Relaxed structures from a DFT study of B on Si's site at the perfect screw dislocation in Si (Fd-3m)

They can include metastable forms and reference structures, such as a clean host or a free molecule. Learned potentials proposed many of the starting structures, and made any amorphous part.

The defect in the dipole's cell (BSi575, charge -1), relaxed in r2SCAN:
576
Lattice="20.3435 -18.8596 1.9249 19.8426 18.8596 -1.9245 0 0 15.3992" pbc="T T T"
Si 28.892 9.809 -0.959
Si 13.274 8.991 -0.702
Si 26.658 9.065 -0.736
Si 13.276 6.63 -0.631
Si 15.499 9.778 -0.554
Si 24.411 13.004 -0.576
Si 17.762 5.877 -0.461
Si 24.441 5.92 -0.532
Si 19.971 9.038 -0.493
Si 22.194 9.841 -0.535
Si 15.496 12.135 -0.525
Si 22.186 12.2 -0.485
Si 19.982 6.681 -0.45
Si 17.715 12.932 -0.446
Si 17.793 3.522 -0.32
Si 17.674 15.287 -0.33
Si 19.893 16.098 -0.299
Si 13.572 -0.453 0.048
Si 15.736 0.365 -0.029
Si 39.052 0.377 0.005
Si 19.845 18.45 -0.049
Si 5.595 0.438 0.079
Si 28.803 0.495 0.279
Si 24.675 -3.507 0.39
Si 13.507 -2.813 0.358
Si 5.487 2.783 0.356
Si 34.521 3.458 0.384
Si 26.906 -2.702 0.526
Si 32.307 2.63 0.506
Si 11.321 -3.704 0.642
Si 7.719 3.51 0.607
Si 11.308 -6.024 0.716
Si 7.712 5.885 0.703
Si 29.152 -6.662 0.834
Si 30.018 6.662 0.842
Si 30.024 9.021 0.917
Si 9.056 -6.691 1.041
Si 9.926 6.657 1.05
Si 9.926 9.022 0.97
Si 31.369 -5.893 1.177
Si 31.345 -3.521 1.209
Si 27.758 3.667 1.237
Si 27.768 5.989 1.166
Si 12.161 9.769 1.192
Si 25.547 9.843 1.238
Si 12.204 2.681 1.349
Si 14.405 5.855 1.342
Si 25.545 12.208 1.299
Si 6.761 -2.668 1.377
Si 16.631 6.648 1.439
Si 23.326 6.702 1.404
Si 16.621 9.004 1.388
Si 23.318 9.06 1.372
Si 18.843 9.806 1.431
Si 14.378 12.912 1.393
Si 4.542 -3.492 1.498
Si 33.576 -2.818 1.514
Si 25.57 2.786 1.528
Si 14.424 3.494 1.49
Si 21.105 5.901 1.483
Si 18.834 12.162 1.474
Si 21.053 12.964 1.464
Si 10.287 -0.551 1.602
Si 18.917 2.734 1.639
Si 21.13 3.544 1.616
Si 21.017 15.319 1.599
Si 33.468 -0.472 1.798
Si 25.507 0.428 1.84
Si 23.342 -0.386 1.917
Si 35.692 0.348 1.904
Si 2.193 0.41 1.904
Si 12.406 0.355 1.882
Si 18.993 0.383 1.904
Si 16.785 -0.43 1.955
Si 6.676 -0.342 2.026
Si 19.154 -16.131 2.176
Si 21.365 -15.312 2.198
Si 21.294 -3.542 2.206
Si 16.837 -2.785 2.186
Si 23.509 -2.729 2.249
Si 21.349 -12.956 2.33
Si 19.093 -6.703 2.337
Si 21.313 -5.897 2.348
Si 14.624 -3.591 2.289
Si 35.654 2.693 2.259
Si 4.36 3.572 2.282
Si 16.881 -12.228 2.369
Si 23.567 -12.151 2.406
Si 16.878 -9.868 2.42
Si 23.57 -9.792 2.44
Si 19.1 -9.061 2.379
Si 14.635 -5.947 2.418
Si 14.659 -13.036 2.459
Si 25.798 -6.628 2.515
Si 10.154 -2.776 2.509
Si 31.156 3.471 2.549
Si 12.416 -9.095 2.619
Si 25.789 -8.984 2.578
Si 12.419 -6.746 2.627
Si 28.051 -3.495 2.585
Si 28.035 -5.863 2.702
Si 8.814 2.868 2.654
Si 31.154 5.837 2.691
Si 28.811 0.546 2.801
Si 8.71 0.561 2.93
Si 28.895 9.822 2.897
Si 7.935 -5.872 3.033
Si 11.059 5.853 3.044
Si 32.504 -6.741 3.106
Si 28.91 2.852 3.08
Si 26.665 9.064 3.141
Si 7.945 -3.502 3.152
Si 30.264 -2.778 3.195
Si 11.062 3.486 3.182
Si 13.283 6.641 3.232
Si 26.666 6.705 3.153
Si 13.275 9.002 3.169
Si 24.441 5.925 3.327
Si 15.503 9.782 3.299
Si 22.19 9.835 3.312
Si 15.493 12.138 3.33
Si 24.407 12.993 3.264
Si 34.704 -3.592 3.438
Si 17.755 5.869 3.387
Si 19.976 6.676 3.397
Si 19.967 9.033 3.355
Si 22.184 12.193 3.362
Si 17.713 12.939 3.408
Si 36.916 -2.791 3.548
Si 3.387 -2.724 3.479
Si 15.562 2.705 3.475
Si 17.781 3.513 3.525
Si 24.46 3.57 3.454
Si 17.687 15.295 3.539
Si 22.249 2.762 3.562
Si 19.899 16.103 3.562
Si 26.776 -0.347 3.713
Si 3.239 -0.382 3.819
Si 36.87 -0.437 3.779
Si 32.5 0.347 3.849
Si 15.607 0.36 3.829
Si 22.298 0.411 3.831
Si 39.077 0.379 3.831
Si 19.829 18.454 3.827
Si 13.382 -0.459 3.93
Si 20.107 -0.405 3.859
Si 5.405 0.433 3.897
Si 22.493 -16.099 4.097
Si 18.028 -15.353 4.135
Si 17.962 -3.571 4.125
Si 20.177 -2.757 4.104
Si 30.384 -0.563 4.131
Si 24.648 -3.488 4.245
Si 13.492 -2.805 4.207
Si 5.473 2.793 4.208
Si 34.519 3.48 4.246
Si 18.008 -12.995 4.273
Si 24.689 -12.933 4.334
Si 20.228 -12.185 4.265
Si 20.224 -9.826 4.306
Si 22.447 -9.02 4.35
Si 15.759 -6.73 4.33
Si 22.445 -6.66 4.299
Si 17.978 -5.927 4.256
Si 13.541 -12.25 4.43
Si 15.76 -9.088 4.361
Si 24.669 -5.851 4.396
Si 26.869 -2.671 4.367
Si 32.298 2.671 4.385
Si 26.912 -12.149 4.506
Si 13.542 -9.895 4.497
Si 26.914 -9.794 4.52
Si 11.26 -3.529 4.456
Si 7.658 3.685 4.494
Si 11.268 -5.905 4.552
Si 7.672 6.005 4.57
Si 29.15 -6.681 4.697
Si 30.022 6.645 4.684
Si 29.143 -9.04 4.768
Si 9.93 9.031 4.826
Si 30.022 9.009 4.761
Si 9.052 -6.673 4.899
Si 9.924 6.672 4.896
Si 31.402 -6.017 5.021
Si 27.807 5.875 5.031
Si 31.407 -3.697 5.096
Si 27.817 3.5 5.128
Si 12.159 9.785 5.072
Si 25.533 9.865 5.086
Si 6.767 -2.7 5.198
Si 12.215 2.651 5.228
Si 14.404 5.843 5.2
Si 16.622 9.001 5.24
Si 23.312 9.062 5.223
Si 25.531 12.22 5.153
Si 4.543 -3.508 5.337
Si 14.432 3.478 5.349
Si 21.097 5.904 5.331
Si 16.631 6.642 5.29
Si 23.317 6.705 5.255
Si 18.846 9.805 5.282
Si 18.838 12.163 5.323
Si 14.38 12.914 5.253
Si 21.059 12.968 5.312
Si 33.595 -2.817 5.374
Si 25.584 2.778 5.381
Si 8.69 0.531 5.452
Si 18.909 2.735 5.484
Si 21.121 3.548 5.462
Si 21.027 15.325 5.454
Si 33.662 -0.458 5.686
Si 6.571 -0.375 5.731
Si 18.972 0.383 5.73
Si 25.7 0.433 5.662
Si 16.781 -0.434 5.757
Si 23.472 -0.378 5.761
Si 2.193 0.41 5.804
Si 35.827 0.355 5.765
Si 12.302 0.324 5.876
Si 19.165 -16.13 6.021
Si 21.377 -15.319 6.045
Si 16.83 -2.786 6.024
Si 14.619 -3.596 6.132
Si 21.305 -3.531 6.067
Si 23.526 -2.719 6.123
Si 35.676 2.696 6.102
Si 4.359 3.572 6.139
Si 21.356 -12.962 6.178
Si 16.885 -12.217 6.222
Si 19.103 -9.053 6.232
Si 19.099 -6.696 6.191
Si 21.32 -5.888 6.202
Si 14.663 -13.022 6.32
Si 23.575 -12.156 6.257
Si 16.882 -9.859 6.273
Si 23.57 -9.799 6.289
Si 14.634 -5.952 6.258
Si 12.41 -9.095 6.441
Si 25.797 -9.014 6.423
Si 12.411 -6.737 6.429
Si 25.794 -6.651 6.361
Si 28.019 -3.499 6.419
Si 8.823 2.756 6.361
Si 31.127 3.474 6.431
Si 10.164 -2.885 6.502
Si 28.019 -5.866 6.554
Si 31.138 5.843 6.551
Si 30.363 -0.589 6.655
Si 28.892 9.809 6.741
Si 10.268 -0.579 6.779
Si 7.918 -5.867 6.892
Si 11.043 5.853 6.889
Si 32.499 -6.721 7.013
Si 7.915 -3.501 7.03
Si 30.265 -2.892 6.964
Si 11.03 3.483 7.005
Si 26.657 6.715 6.958
Si 13.272 8.993 7.029
Si 26.658 9.065 6.965
Si 28.92 2.747 7.076
Si 13.275 6.631 7.082
Si 15.5 9.777 7.15
Si 24.411 13.003 7.124
Si 17.763 5.877 7.24
Si 24.44 5.92 7.168
Si 19.971 9.038 7.208
Si 22.194 9.841 7.165
Si 15.496 12.133 7.184
Si 22.186 12.2 7.216
Si 34.701 -3.593 7.303
Si 3.406 -2.725 7.326
Si 15.581 2.708 7.334
Si 24.455 3.565 7.299
Si 19.982 6.681 7.25
Si 17.714 12.933 7.258
Si 36.911 -2.788 7.412
Si 22.241 2.762 7.403
Si 17.793 3.522 7.38
Si 17.674 15.288 7.4
Si 19.892 16.1 7.414
Si 32.395 0.313 7.562
Si 22.294 0.409 7.635
Si 13.572 -0.453 7.748
Si 3.368 -0.38 7.679
Si 20.086 -0.405 7.684
Si 26.677 -0.386 7.711
Si 36.869 -0.438 7.681
Si 15.736 0.365 7.671
Si 39.059 0.381 7.707
Si 19.845 18.453 7.656
Si 5.594 0.439 7.779
Si 20.16 -2.756 7.95
Si 22.49 -16.095 7.959
Si 18.042 -15.343 7.98
Si 17.948 -3.566 7.971
Si 28.792 0.524 7.986
Si 18.016 -12.989 8.121
Si 20.235 -12.182 8.111
Si 22.447 -6.662 8.149
Si 17.969 -5.923 8.104
Si 24.677 -3.501 8.11
Si 13.507 -2.813 8.057
Si 5.488 2.785 8.057
Si 34.526 3.464 8.085
Si 24.693 -12.931 8.194
Si 20.229 -9.825 8.155
Si 15.754 -9.085 8.213
Si 22.45 -9.019 8.199
Si 15.75 -6.728 8.181
Si 24.671 -5.861 8.247
Si 32.309 2.639 8.207
Si 13.527 -12.236 8.284
Si 13.526 -9.871 8.346
Si 11.32 -3.705 8.34
Si 26.912 -2.704 8.279
Si 7.719 3.513 8.307
Si 26.907 -12.126 8.405
Si 26.914 -9.775 8.399
Si 11.308 -6.024 8.415
Si 7.714 5.889 8.404
Si 30.018 6.663 8.543
Si 29.148 -9.026 8.622
Si 29.152 -6.662 8.552
Si 30.024 9.022 8.618
Si 9.056 -6.691 8.74
Si 9.929 9.028 8.677
Si 9.927 6.663 8.752
Si 31.369 -5.895 8.898
Si 27.758 3.671 8.948
Si 27.767 5.991 8.871
Si 12.149 9.807 8.913
Si 25.548 9.842 8.938
Si 31.341 -3.526 9.047
Si 12.205 2.68 9.05
Si 14.407 5.852 9.048
Si 25.545 12.208 8.999
Si 6.761 -2.668 9.076
Si 16.631 6.648 9.14
Si 23.326 6.703 9.104
Si 16.622 9.005 9.091
Si 23.319 9.06 9.072
Si 18.844 9.806 9.132
Si 14.367 12.918 9.091
Si 4.542 -3.492 9.199
Si 33.578 -2.816 9.233
Si 25.57 2.785 9.229
Si 14.425 3.492 9.192
Si 21.105 5.9 9.182
Si 18.833 12.161 9.176
Si 21.052 12.964 9.164
Si 10.287 -0.551 9.301
Si 18.918 2.734 9.339
Si 21.13 3.544 9.316
Si 21.021 15.319 9.304
Si 33.469 -0.469 9.513
Si 25.509 0.425 9.542
Si 23.342 -0.387 9.618
Si 2.193 0.413 9.606
Si 12.406 0.354 9.582
Si 18.992 0.383 9.604
Si 35.692 0.351 9.608
Si 16.784 -0.432 9.654
Si 6.676 -0.342 9.726
Si 19.159 -16.126 9.877
Si 21.37 -15.309 9.899
Si 21.286 -3.542 9.908
Si 16.836 -2.786 9.885
Si 21.351 -12.953 10.031
Si 19.093 -6.703 10.036
Si 21.311 -5.897 10.048
Si 14.623 -3.591 9.988
Si 23.498 -2.729 9.957
Si 35.655 2.695 9.961
Si 4.364 3.578 9.983
Si 16.883 -12.225 10.069
Si 23.57 -12.147 10.107
Si 16.878 -9.866 10.121
Si 23.574 -9.789 10.141
Si 19.1 -9.06 10.079
Si 14.634 -5.947 10.118
Si 14.66 -13.032 10.16
Si 25.804 -6.623 10.217
Si 10.155 -2.776 10.209
Si 12.416 -9.095 10.319
Si 25.793 -8.977 10.28
Si 12.419 -6.746 10.327
Si 28.139 -3.498 10.34
Si 31.157 3.469 10.253
Si 28.04 -5.858 10.423
Si 8.814 2.869 10.354
Si 31.154 5.835 10.392
Si 28.822 0.525 10.508
Si 8.71 0.562 10.629
Si 28.895 9.823 10.598
Si 7.935 -5.872 10.733
Si 11.059 5.854 10.743
Si 28.914 2.836 10.781
Si 26.665 9.065 10.843
Si 32.475 -6.69 10.866
Si 7.946 -3.502 10.851
Si 11.062 3.487 10.882
Si 13.282 6.645 10.931
Si 26.666 6.706 10.856
Si 13.271 9.009 10.868
Si 24.441 5.925 11.027
Si 15.5 9.788 10.999
Si 22.191 9.834 11.012
Si 15.485 12.144 11.031
Si 24.408 12.994 10.963
Si 30.392 -2.883 11.142
Si 17.756 5.869 11.087
Si 19.977 6.675 11.096
Si 19.969 9.032 11.055
Si 22.185 12.192 11.062
Si 17.707 12.939 11.107
Si 34.654 -3.592 11.182
Si 3.389 -2.723 11.181
Si 15.564 2.701 11.175
Si 17.782 3.512 11.225
Si 24.46 3.57 11.154
Si 17.679 15.296 11.239
Si 36.879 -2.794 11.267
Si 22.249 2.763 11.262
Si 19.894 16.103 11.262
Si 26.779 -0.358 11.411
Si 3.241 -0.381 11.519
Si 36.861 -0.442 11.486
Si 15.608 0.357 11.529
Si 22.297 0.412 11.531
Si 39.07 0.376 11.534
Si 19.827 18.453 11.527
Si 13.383 -0.46 11.629
Si 20.107 -0.405 11.558
Si 32.495 0.344 11.563
Si 5.406 0.435 11.597
Si 22.496 -16.095 11.799
Si 18.03 -15.351 11.835
Si 17.958 -3.571 11.825
Si 20.171 -2.757 11.804
Si 30.392 -0.586 11.845
Si 24.651 -3.49 11.94
Si 13.492 -2.805 11.907
Si 5.475 2.795 11.908
Si 34.518 3.479 11.947
Si 18.009 -12.994 11.973
Si 24.697 -12.925 12.034
Si 20.229 -12.184 11.965
Si 20.224 -9.826 12.006
Si 22.447 -9.02 12.049
Si 15.758 -6.731 12.03
Si 22.444 -6.661 11.998
Si 17.977 -5.927 11.955
Si 13.54 -12.25 12.132
Si 15.76 -9.088 12.062
Si 24.666 -5.853 12.095
Si 26.875 -2.683 12.067
Si 32.302 2.668 12.085
Si 26.92 -12.133 12.207
Si 13.541 -9.896 12.198
Si 26.932 -9.772 12.221
Si 11.26 -3.529 12.156
Si 7.659 3.689 12.192
Si 11.268 -5.905 12.252
Si 7.674 6.009 12.268
Si 29.206 -6.631 12.401
Si 30.022 6.643 12.384
Si 29.163 -8.999 12.469
Si 9.934 9.039 12.519
Si 30.022 9.007 12.461
Si 9.052 -6.673 12.599
Si 9.925 6.679 12.594
Si 31.402 -5.735 12.727
Si 27.809 5.869 12.731
B 31.416 -3.697 12.812
Si 27.822 3.49 12.828
Si 12.15 9.823 12.752
Si 25.533 9.866 12.786
Si 6.771 -2.7 12.897
Si 12.215 2.65 12.927
Si 14.407 5.838 12.893
Si 16.622 9.003 12.936
Si 23.313 9.062 12.923
Si 25.531 12.221 12.852
Si 4.548 -3.508 13.036
Si 33.349 -2.921 13.05
Si 14.434 3.474 13.046
Si 21.097 5.904 13.031
Si 16.631 6.643 12.989
Si 23.317 6.705 12.955
Si 18.846 9.805 12.98
Si 18.837 12.162 13.019
Si 14.367 12.922 12.953
Si 21.059 12.968 13.011
Si 25.586 2.776 13.079
Si 21.032 15.325 13.147
Si 8.691 0.532 13.151
Si 18.909 2.735 13.184
Si 21.121 3.549 13.162
Si 33.624 -0.543 13.383
Si 6.572 -0.374 13.43
Si 18.972 0.383 13.43
Si 25.7 0.432 13.355
Si 16.781 -0.435 13.457
Si 23.472 -0.379 13.459
Si 35.785 0.317 13.465
Si 2.192 0.41 13.503
Si 12.303 0.324 13.576
Si 19.162 -16.134 13.723
Si 21.374 -15.32 13.746
Si 16.829 -2.786 13.725
Si 14.618 -3.597 13.833
Si 21.301 -3.532 13.763
Si 23.521 -2.722 13.813
Si 35.658 2.668 13.8
Si 4.358 3.572 13.838
Si 21.355 -12.964 13.878
Si 16.884 -12.218 13.922
Si 19.102 -9.054 13.932
Si 19.098 -6.697 13.891
Si 21.318 -5.889 13.9
Si 14.664 -13.023 14.021
Si 23.574 -12.157 13.956
Si 16.881 -9.86 13.973
Si 23.571 -9.8 13.988
Si 14.634 -5.952 13.958
Si 12.409 -9.095 14.141
Si 25.797 -9.013 14.121
Si 12.41 -6.737 14.129
Si 25.795 -6.652 14.058
Si 28.066 -3.495 14.092
Si 8.823 2.757 14.059
Si 31.129 3.469 14.129
Si 28.016 -5.86 14.237
Si 10.165 -2.885 14.202
Si 31.138 5.839 14.25
Si 30.372 -0.631 14.346
Si 30.389 -2.976 14.423
Si 10.268 -0.578 14.479
Si 7.918 -5.867 14.591
Si 11.043 5.853 14.583
Si 32.478 -6.672 14.658
Si 7.916 -3.501 14.73
Si 11.031 3.483 14.703
Si 26.657 6.715 14.655
Si 28.927 2.727 14.773
Si 34.644 -3.585 14.946
Si 3.409 -2.725 15.023
Si 15.581 2.708 15.033
Si 24.455 3.564 14.996
Si 36.872 -2.793 15.093
Si 22.241 2.762 15.102
Si 32.388 0.303 15.25
Si 22.295 0.409 15.333
Si 3.369 -0.381 15.377
Si 20.087 -0.406 15.384
Si 26.672 -0.38 15.406
Si 36.862 -0.445 15.374
Si 20.162 -2.756 15.649
Si 22.489 -16.096 15.659
Si 18.027 -15.359 15.68
Si 17.949 -3.566 15.672
Si 18.009 -13.001 15.82
Si 20.229 -12.189 15.81
Si 22.444 -6.665 15.848
Si 17.969 -5.923 15.805
Si 24.693 -12.932 15.893
Si 20.226 -9.831 15.854
Si 15.754 -9.086 15.912
Si 22.447 -9.023 15.897
Si 15.75 -6.728 15.881
Si 24.668 -5.865 15.941
Si 13.526 -12.237 15.984
Si 13.526 -9.872 16.045
Si 26.907 -12.127 16.104
Si 26.913 -9.776 16.096
Si 29.148 -9.026 16.316
